Relaxed structures from a DFT study of an ordered monolayer of the thiol C11H22S (R-SH → RS* + H*, R = undec-10-enyl, H* on a surface anion) on bare monoclinic WO3(001)

They can include metastable forms, forms that only their symmetry keeps from distorting, and reference structures, such as a clean host or a free molecule. Many lattices were held, and may come from another functional. Learned potentials proposed many of the starting structures, and made any amorphous part.

A slab (22 C, 44 H, 48 O, 2 S and 16 W atoms), relaxed in rev-vdW-DF2 with the first 32 atoms held:
132
Lattice="5.1873 5.2081 0 -5.2289 5.2081 0 0 0 48" pbc="T T F"
O -1.098 1.441 1.007
O -0.805 6.32 1
O -2.29 4.812 2.746
O 2.88 4.854 2.699
W -1.08 6.256 2.661
W 4.048 6.331 2.661
O -4.856 5.127 2.781
O -2.564 7.489 2.782
O 0.109 2.528 3.24
O 0.368 5.108 3.168
O 2.628 7.508 3.171
O 0.051 7.768 3.194
W 1.564 3.659 3.407
W -3.744 3.763 3.408
O 4.067 5.947 4.964
O -1.424 6.228 4.976
O 1.916 3.687 5.095
O -3.694 4.072 5.104
W -1.072 1.102 6.664
O 0.459 2.131 6.727
O -2.209 2.538 6.728
O 0.05 4.708 6.725
W -1.014 6.202 6.665
O 0.395 7.387 6.666
O 2.626 5.152 7.223
O -2.19 7.699 7.233
O -0.018 9.959 7.222
W 1.601 3.622 7.293
W -3.709 3.694 7.293
O -2.533 5.107 7.284
O -0.984 1.367 8.868
O -0.675 6.237 8.857
O 1.202 3.579 9.013
O 1.504 8.451 8.999
O -2.036 4.601 10.621
O 3.126 4.645 10.556
O -4.629 5.12 10.648
W 4.229 6.147 10.588
W -1.028 6.172 10.592
O -2.557 7.255 10.653
O 0.55 5.148 11.11
O 2.678 7.219 11.112
O 0.023 7.737 11.131
O 0.087 2.481 11.21
W 1.587 3.588 11.173
W 1.599 8.741 11.165
O 4.214 5.76 12.773
O -1.34 6.088 12.77
O 1.992 3.598 12.895
O -3.497 3.883 12.893
W -0.929 0.932 14.5
O 0.094 2.49 14.505
W -1.044 6.199 14.511
O 0.545 5.145 14.65
O 2.676 7.2 14.633
O 0.033 7.735 14.582
O -4.647 5.119 15.013
O -2.564 7.216 15.016
W 1.606 3.61 15.097
O -2 4.62 15.073
W 1.628 8.738 15.099
O 3.165 4.665 15.16
O 1.204 3.563 16.792
O 1.551 8.453 16.81
H -1.167 2.717 17.243
S -0.777 1.427 17.339
H -2.918 5.444 17.329
S -0.704 6.428 17.312
H -0.076 5.226 17.435
H 2.233 5.601 17.363
C -2.289 5.931 18.084
C 2.887 6.002 18.146
H -2.779 6.877 18.368
H 2.387 6.871 18.597
H 3.746 4.093 18.718
H -1.435 4.159 18.968
H -3.944 3.998 19.084
H 1.285 3.967 19.091
C 3.208 4.939 19.19
C -2.056 5.02 19.284
C 1.927 4.431 19.86
C -3.359 4.487 19.884
H 3.894 5.36 19.95
H -1.465 5.552 20.055
H -3.975 5.328 20.253
H 1.36 5.292 20.264
H -2.395 7.818 20.61
H 0.35 2.301 20.68
H -2.399 2.711 20.671
H 0.317 7.495 20.674
C 2.174 3.42 20.979
C -3.109 3.49 21.017
C 0.875 2.813 21.512
C 0.8 8.028 21.518
H 0.197 3.625 21.841
H 2.727 3.904 21.808
H 0.078 8.805 21.836
H -2.602 4 21.86
H -0.721 5.833 22.335
H 4.49 5.863 22.321
H -3.433 6.25 22.357
H 1.76 6.278 22.369
C 1.085 1.833 22.666
C 1.033 7.055 22.675
C -0.211 1.194 23.16
C -0.254 6.397 23.168
H -0.98 7.186 23.446
H -0.919 1.99 23.46
H 1.573 2.363 23.508
H 1.507 7.598 23.516
H -4.551 4.628 24.044
H -1.86 4.269 24.106
H 3.355 4.278 24.076
H 0.636 4.647 24.104
C -0.008 0.239 24.336
C -0.057 5.469 24.367
C -1.38 4.894 24.883
C 3.866 4.862 24.865
H -2.068 5.744 25.058
H 3.191 5.707 25.101
H 0.493 0.782 25.16
H 0.428 6.035 25.185
H 2.594 7.744 25.712
H 2.492 2.607 25.752
C -1.192 9.228 26.096
C -1.249 4.113 26.156
C -1.902 2.981 26.434
C -1.931 8.16 26.408
H -0.406 9.553 26.792
H -0.573 4.539 26.91
H -1.777 7.602 27.335
H -1.787 2.465 27.389

A slab (22 C, 44 H, 48 O, 2 S and 16 W atoms), relaxed in rev-vdW-DF2 with the first 32 atoms held:
132
Lattice="5.1873 5.2081 0 -5.2289 5.2081 0 0 0 48" pbc="T T F"
O -1.098 1.441 1.007
O -0.805 6.32 1
O -2.29 4.812 2.746
O 2.88 4.854 2.699
W -1.08 6.256 2.661
W 4.048 6.331 2.661
O -4.856 5.127 2.781
O -2.564 7.489 2.782
O 0.109 2.528 3.24
O 0.368 5.108 3.168
O 2.628 7.508 3.171
O 0.051 7.768 3.194
W 1.564 3.659 3.407
W -3.744 3.763 3.408
O 4.067 5.947 4.964
O -1.424 6.228 4.976
O 1.916 3.687 5.095
O -3.694 4.072 5.104
W -1.072 1.102 6.664
O 0.459 2.131 6.727
O -2.209 2.538 6.728
O 0.05 4.708 6.725
W -1.014 6.202 6.665
O 0.395 7.387 6.666
O 2.626 5.152 7.223
O -2.19 7.699 7.233
O -0.018 9.959 7.222
W 1.601 3.622 7.293
W -3.709 3.694 7.293
O -2.533 5.107 7.284
O -0.984 1.367 8.868
O -0.675 6.237 8.857
O 1.214 3.584 9.015
O 1.472 8.493 9.009
O -2.057 4.611 10.64
O 3.129 4.648 10.597
W -1.03 6.167 10.586
W 4.175 6.198 10.601
O -2.566 7.254 10.67
O -4.658 5.146 10.772
O 2.626 7.228 11.02
O 0.544 5.159 11.106
O -0.004 7.745 11.148
O 0.06 2.513 11.19
W 1.588 3.589 11.189
W 1.551 8.776 11.19
O 4.078 5.949 12.805
O -1.351 6.07 12.771
O 1.938 3.584 12.919
O -3.44 3.763 12.935
W -1.029 6.101 14.49
W 4.269 6.061 14.561
O 0.602 1.949 14.671
O 0.537 7.127 14.655
O 0.059 4.573 14.78
O 0.067 9.729 14.822
O -1.995 2.405 14.957
O 2.708 5.065 15.095
O -2.011 7.613 15.062
W 1.631 3.521 15.198
O -2.487 5.051 15.171
W 1.64 8.67 15.185
O 1.435 3.435 16.911
O 1.371 8.523 16.892
S -0.436 0.833 17.337
H -0.607 6.945 17.49
H -0.271 9.916 17.485
H -2.376 6.703 17.552
H 2.591 6.927 17.7
C -1.444 6.618 18.133
H 2.663 5.238 18.252
C 3.188 6.206 18.275
S -1.252 4.827 18.452
H 0.058 4.873 18.79
H -1.314 8.538 19.077
H 1.577 2.6 19.417
C -1.52 7.491 19.382
H 1.591 7.852 19.532
H -1.048 2.375 19.629
C 3.426 6.743 19.684
H -0.707 7.215 20.075
C -2.863 7.463 20.112
H 3.901 5.975 20.323
C 2.117 7.25 20.297
H -3.124 6.424 20.392
H 1.453 6.394 20.535
H 0.43 3.999 21.144
H 2.931 4.092 21.092
H 0.56 9.316 21.182
H -2.144 3.711 21.295
C 2.405 3.152 21.352
C -2.869 2.912 21.538
C 1.043 3.521 21.934
C 1.016 8.756 22.024
H -2.2 7.883 22.132
H 0.491 2.609 22.236
H 0.289 7.962 22.287
H 2.772 7.521 22.351
H -0.629 5.609 22.703
H 1.854 5.303 22.844
H 4.674 5.7 22.771
H -3.271 5.284 22.949
C 1.164 4.481 23.12
C -4.003 4.496 23.212
C -0.166 5.086 23.565
C 5.096 5.147 23.635
H -0.873 4.282 23.842
H -0.873 9.57 23.877
H 1.643 3.962 23.975
H -3.567 3.949 24.072
H -1.766 7.21 24.205
H -1.71 2.026 24.29
H 0.711 6.851 24.463
H 0.77 1.689 24.582
C -0.023 6.066 24.73
C 0.038 0.895 24.822
C -1.352 6.726 25.116
C -1.304 1.537 25.199
H -2.085 5.957 25.417
H 3.155 5.965 25.483
H 0.399 5.544 25.61
H -4.781 5.564 25.697
H -0.419 8.496 26.059
H -0.403 3.308 26.172
C -1.22 7.757 26.196
C -1.201 2.561 26.289
C -1.993 7.834 27.284
C -2 2.63 27.358
H -2.798 7.115 27.463
H 2.382 7.113 27.515
H 3.38 3.406 28.034
H -1.882 3.41 28.113

A slab (22 C, 44 H, 48 O, 2 S and 16 W atoms), relaxed in rev-vdW-DF2 with the first 32 atoms held:
132
Lattice="5.1873 5.2081 0 -5.2289 5.2081 0 0 0 48" pbc="T T F"
O -1.098 1.441 1.007
O -0.805 6.32 1
O -2.29 4.812 2.746
O 2.88 4.854 2.699
W -1.08 6.256 2.661
W 4.048 6.331 2.661
O -4.856 5.127 2.781
O -2.564 7.489 2.782
O 0.109 2.528 3.24
O 0.368 5.108 3.168
O 2.628 7.508 3.171
O 0.051 7.768 3.194
W 1.564 3.659 3.407
W -3.744 3.763 3.408
O 4.067 5.947 4.964
O -1.424 6.228 4.976
O 1.916 3.687 5.095
O -3.694 4.072 5.104
W -1.072 1.102 6.664
O 0.459 2.131 6.727
O -2.209 2.538 6.728
O 0.05 4.708 6.725
W -1.014 6.202 6.665
O 0.395 7.387 6.666
O 2.626 5.152 7.223
O -2.19 7.699 7.233
O -0.018 9.959 7.222
W 1.601 3.622 7.293
W -3.709 3.694 7.293
O -2.533 5.107 7.284
O -0.984 1.367 8.868
O -0.675 6.237 8.857
O 1.204 3.585 9.013
O 1.488 8.492 9.007
O 3.127 4.641 10.576
W -1.026 6.189 10.595
W 4.179 6.18 10.595
O -2.573 7.25 10.644
O -2.044 4.616 10.666
O -4.651 5.148 10.749
O 2.63 7.224 11.026
O 0.55 5.158 11.119
O 0 7.759 11.115
O 0.056 2.509 11.19
W 1.576 3.585 11.174
W 1.573 8.779 11.177
O 4.083 5.921 12.779
O -1.317 6.15 12.793
O 1.972 3.547 12.898
O -3.467 3.768 12.925
W -0.972 6.083 14.526
W 4.245 6.053 14.532
O 0.614 1.904 14.648
O 0.074 4.526 14.607
O 0.581 7.133 14.645
O 0.038 9.718 14.84
O -1.974 2.421 14.913
O 2.675 5.073 15.043
W 1.652 3.476 15.122
O -2.508 5.06 15.081
O -1.999 7.628 15.102
W 1.645 8.689 15.154
O 1.318 3.47 16.829
O 1.455 8.577 16.878
S -0.574 5.904 17.332
S -0.58 0.737 17.36
H -0.571 4.55 17.371
H -2.883 6.596 17.376
H -0.584 9.8 17.355
H 2.253 6.465 17.493
C -2.194 6.217 18.141
C 3.008 6.179 18.235
H -2.582 5.25 18.494
H 2.717 5.205 18.657
H -1.58 2.949 18.856
H -1.517 8.127 18.886
H 1.229 2.853 19.13
H 1.151 8.001 19.191
C -2.023 2.041 19.31
C -2.022 7.221 19.277
C 1.875 2.417 19.911
H -1.341 6.803 20.042
C 1.836 7.624 19.968
H -1.298 1.696 20.072
H 1.35 1.514 20.279
H 1.36 6.718 20.392
H -2.579 4.313 20.678
H 2.684 4.257 20.725
H 0.199 4.489 20.745
H 0.132 9.71 20.768
C 2.045 3.414 21.058
C -3.183 3.468 21.065
C 0.72 3.97 21.576
C 0.677 9.213 21.597
H 2.598 2.934 21.888
H -2.593 3.041 21.9
H 0.056 3.133 21.87
H 0.035 8.368 21.915
H -0.885 6.106 22.334
H -0.909 0.922 22.359
H 1.597 5.73 22.484
H -3.652 5.793 22.469
C 0.879 4.931 22.755
C -4.35 4.984 22.761
C -0.439 5.567 23.194
C 4.742 5.598 23.215
H -1.165 4.773 23.457
H 4.033 4.791 23.483
H 1.335 4.396 23.612
H -3.87 4.467 23.616
H -2.089 2.455 23.892
H -2.048 7.671 23.858
H 0.404 2.161 24.131
H 0.434 7.325 24.112
C -0.31 1.356 24.392
C -0.296 6.534 24.37
C -1.653 1.978 24.795
C -1.629 7.183 24.763
H -2.357 6.407 25.06
H 2.826 6.395 25.098
H 0.127 6.003 25.244
H 0.128 0.83 25.261
H -0.767 3.773 25.737
H -0.708 8.954 25.716
C -1.542 3.007 25.879
C -1.503 8.206 25.851
C 2.958 3.059 26.942
C -2.305 3.055 26.975
H 2.16 2.332 27.119
H 2.102 7.519 27.16
H -2.179 3.837 27.727
H 3.097 3.836 27.697

A slab (11 C, 22 H, 48 O, 1 S and 16 W atoms), relaxed in rev-vdW-DF2 with the first 32 atoms held:
98
Lattice="5.1873 5.2081 0 -5.2289 5.2081 0 0 0 48" pbc="T T F"
O -1.098 1.441 1.007
O -0.805 6.32 1
O -2.29 4.812 2.746
O 2.88 4.854 2.699
W -1.08 6.256 2.661
W 4.048 6.331 2.661
O -4.856 5.127 2.781
O -2.564 7.489 2.782
O 0.109 2.528 3.24
O 0.368 5.108 3.168
O 2.628 7.508 3.171
O 0.051 7.768 3.194
W 1.564 3.659 3.407
W -3.744 3.763 3.408
O 4.067 5.947 4.964
O -1.424 6.228 4.976
O 1.916 3.687 5.095
O -3.694 4.072 5.104
W -1.072 1.102 6.664
O 0.459 2.131 6.727
O -2.209 2.538 6.728
O 0.05 4.708 6.725
W -1.014 6.202 6.665
O 0.395 7.387 6.666
O 2.626 5.152 7.223
O -2.19 7.699 7.233
O -0.018 9.959 7.222
W 1.601 3.622 7.293
W -3.709 3.694 7.293
O -2.533 5.107 7.284
O -0.984 1.367 8.868
O -0.675 6.237 8.857
O 1.203 3.577 9.013
O 1.516 8.439 8.997
O -2.029 4.601 10.621
O 3.12 4.647 10.558
O -4.621 5.102 10.606
W 4.246 6.13 10.575
W -1.021 6.179 10.596
O -2.546 7.26 10.656
O 0.545 5.139 11.125
O 2.701 7.216 11.144
O 0.042 7.729 11.137
O 0.097 2.46 11.217
W 1.585 3.585 11.191
W 1.622 8.734 11.168
O 4.282 5.666 12.738
O -1.36 6.094 12.788
O 1.98 3.589 12.912
O -3.501 3.916 12.892
W 4.255 6.077 14.438
W -1.045 6.227 14.528
O 0.073 7.717 14.544
O 0.109 2.413 14.612
O 0.505 5.1 14.646
O 2.733 7.211 14.553
W -3.522 3.518 15.108
O -2.025 4.652 15.118
O -4.701 5.073 15.108
O -2.535 7.259 15.064
W 1.568 3.616 15.176
O 3.127 4.725 15.205
O 1.608 8.309 16.783
O 1.187 3.613 16.86
H -3.593 5.84 17.242
S -0.644 6.555 17.294
H 0.52 5.879 17.462
H -1.641 4.392 17.758
H 4.65 4.861 18.034
C -1.713 5.39 18.214
C -3.153 5.887 18.252
H -3.184 6.949 18.553
H 2.359 4.129 18.91
H -0.55 1.038 19.145
H -3.712 3.973 19.085
C 4.932 5.182 19.057
C -3.973 5.037 19.226
H -1.296 5.346 19.232
H 0.125 3.365 19.733
C 2.648 4.425 19.936
H -0.748 8.492 19.97
C 4.165 4.341 20.077
H 2.323 5.476 20.06
H -3.685 5.29 20.264
H -2.181 2.527 20.457
H 2.234 2.498 20.831
C 0.387 3.621 20.778
C 1.903 3.549 20.944
H 0.053 4.665 20.937
H 4.456 4.647 21.1
C -1.865 2.743 21.487
H -0.02 1.664 21.584
C -0.387 2.699 21.731
H 2.18 3.85 21.972
H 1.328 8.281 22.138
C -2.797 3.045 22.395
H -0.169 2.966 22.78
H -2.531 3.273 23.431

A slab (11 C, 22 H, 48 O, 1 S and 16 W atoms), relaxed in rev-vdW-DF2 with the first 32 atoms held:
98
Lattice="5.1873 5.2081 0 -5.2289 5.2081 0 0 0 48" pbc="T T F"
O -1.098 1.441 1.007
O -0.805 6.32 1
O -2.29 4.812 2.746
O 2.88 4.854 2.699
W -1.08 6.256 2.661
W 4.048 6.331 2.661
O -4.856 5.127 2.781
O -2.564 7.489 2.782
O 0.109 2.528 3.24
O 0.368 5.108 3.168
O 2.628 7.508 3.171
O 0.051 7.768 3.194
W 1.564 3.659 3.407
W -3.744 3.763 3.408
O 4.067 5.947 4.964
O -1.424 6.228 4.976
O 1.916 3.687 5.095
O -3.694 4.072 5.104
W -1.072 1.102 6.664
O 0.459 2.131 6.727
O -2.209 2.538 6.728
O 0.05 4.708 6.725
W -1.014 6.202 6.665
O 0.395 7.387 6.666
O 2.626 5.152 7.223
O -2.19 7.699 7.233
O -0.018 9.959 7.222
W 1.601 3.622 7.293
W -3.709 3.694 7.293
O -2.533 5.107 7.284
O -0.984 1.367 8.868
O -0.675 6.237 8.857
O 1.197 3.595 9.012
O 1.505 8.454 9.001
O -2.047 4.611 10.636
O 3.113 4.658 10.576
O -4.636 5.118 10.647
W -1.05 6.193 10.58
W 4.23 6.157 10.593
O -2.567 7.27 10.621
O 0.526 5.157 11.141
O 2.675 7.227 11.127
O 0.015 7.738 11.132
O 0.079 2.488 11.198
W 1.573 3.611 11.181
W 1.594 8.746 11.179
O 4.252 5.769 12.781
O -1.414 6.125 12.752
O 1.977 3.565 12.899
O -3.521 3.891 12.91
W -1.002 6.144 14.451
W 4.308 6.051 14.532
O 0.628 1.963 14.647
O -1.979 2.41 14.608
O 0.53 7.191 14.565
O 0.107 4.612 14.655
O 2.745 5.057 15.049
W -3.473 3.472 15.142
O -2.01 7.608 15.106
O 0.129 9.78 15.068
W 1.637 3.536 15.152
O -2.387 5.034 15.211
O 1.696 8.277 16.817
O 1.326 3.492 16.858
H -1.067 8.765 17.17
S -1.028 1.293 17.296
H -0.086 2.274 17.395
H -4.372 5.044 17.806
H -1.468 6.476 17.929
C 5.046 5.199 18.236
C -1.029 9.139 18.206
H 3.158 4.18 18.481
H -2.006 4.032 18.823
H 0.53 7.786 18.854
C -1.373 6.759 18.999
C -0.514 8.023 19.116
H -0.03 0.379 19.26
H 0.147 5.26 19.343
H -2.403 6.985 19.34
C -1.768 4.378 19.847
C -0.817 5.574 19.789
H 2.724 6.874 19.798
H -0.279 2.844 20.2
H -0.513 8.363 20.17
H -2.73 4.705 20.29
H 2.368 4.512 20.646
C -1.218 3.208 20.666
H -0.583 5.901 20.821
C 2.986 7.252 20.804
H 2.042 7.614 21.249
H 4.531 5.814 21.271
C 2.641 4.889 21.642
H -0.934 3.572 21.672
C 3.53 6.096 21.658
H 1.509 3.392 22.632
C 2.157 4.267 22.72
H 3.688 6.433 22.698
H 2.394 4.61 23.731

A slab (11 C, 22 H, 48 O, 1 S and 16 W atoms), relaxed in rev-vdW-DF2 with the first 32 atoms held:
98
Lattice="5.1873 5.2081 0 -5.2289 5.2081 0 0 0 48" pbc="T T F"
O -1.098 1.441 1.007
O -0.805 6.32 1
O -2.29 4.812 2.746
O 2.88 4.854 2.699
W -1.08 6.256 2.661
W 4.048 6.331 2.661
O -4.856 5.127 2.781
O -2.564 7.489 2.782
O 0.109 2.528 3.24
O 0.368 5.108 3.168
O 2.628 7.508 3.171
O 0.051 7.768 3.194
W 1.564 3.659 3.407
W -3.744 3.763 3.408
O 4.067 5.947 4.964
O -1.424 6.228 4.976
O 1.916 3.687 5.095
O -3.694 4.072 5.104
W -1.072 1.102 6.664
O 0.459 2.131 6.727
O -2.209 2.538 6.728
O 0.05 4.708 6.725
W -1.014 6.202 6.665
O 0.395 7.387 6.666
O 2.626 5.152 7.223
O -2.19 7.699 7.233
O -0.018 9.959 7.222
W 1.601 3.622 7.293
W -3.709 3.694 7.293
O -2.533 5.107 7.284
O -0.984 1.367 8.868
O -0.675 6.237 8.857
O 1.185 3.595 9.01
O 1.504 8.458 9.001
O 3.104 4.659 10.55
O -2.053 4.614 10.644
W -1.057 6.198 10.579
W 4.221 6.151 10.592
O -2.572 7.274 10.604
O -4.642 5.115 10.665
O 0.516 5.154 11.147
O 2.674 7.226 11.121
O 0.013 7.736 11.134
O 0.082 2.481 11.215
W 1.564 3.612 11.172
W 1.592 8.745 11.189
O -1.446 6.157 12.748
O 4.208 5.745 12.778
O 2.013 3.586 12.881
O -3.517 3.865 12.922
W -1.027 6.139 14.445
O 0.63 1.967 14.547
W 4.332 6.047 14.521
O -1.986 2.39 14.638
O 0.109 4.621 14.562
O 0.512 7.187 14.601
W 1.633 3.558 15.108
O 2.761 5.062 15.101
O -2.035 7.599 15.112
O 0.14 9.772 15.06
O -2.378 5.009 15.218
W 1.713 8.651 15.169
O 1.228 3.506 16.785
O 1.701 8.26 16.851
H -1.274 8.71 17.23
S -0.532 1.249 17.286
H -1.216 2.407 17.455
H 2.502 5.442 17.758
H -2.257 6.552 17.997
C 3.503 5.377 18.208
C -1.217 9.15 18.239
H -0.151 9.127 18.524
H -3.063 4.242 18.869
C -1.919 6.81 19.021
H 2.118 3.387 19.126
H -0.858 6.5 19.093
H 3.461 5.792 19.226
C -2.046 8.319 19.222
H -1.632 4.192 19.906
C -2.69 4.52 19.871
H 1.45 7.122 19.859
C -2.754 6.035 20.038
H -3.809 6.367 19.96
H -1.751 8.579 20.257
C 1.827 7.464 20.841
C -3.486 3.774 20.943
H 2.902 7.197 20.873
H 0.634 9.272 20.879
H -2.423 6.307 21.061
H 0.661 3.222 21.903
H -3.145 4.098 21.946
C 0.407 4.285 21.94
H 2.402 4.931 21.871
C 1.347 5.232 21.923
H 0.015 6.914 21.922
H -0.655 4.54 22.001
C 1.1 6.71 21.964
H 1.459 7.111 22.933
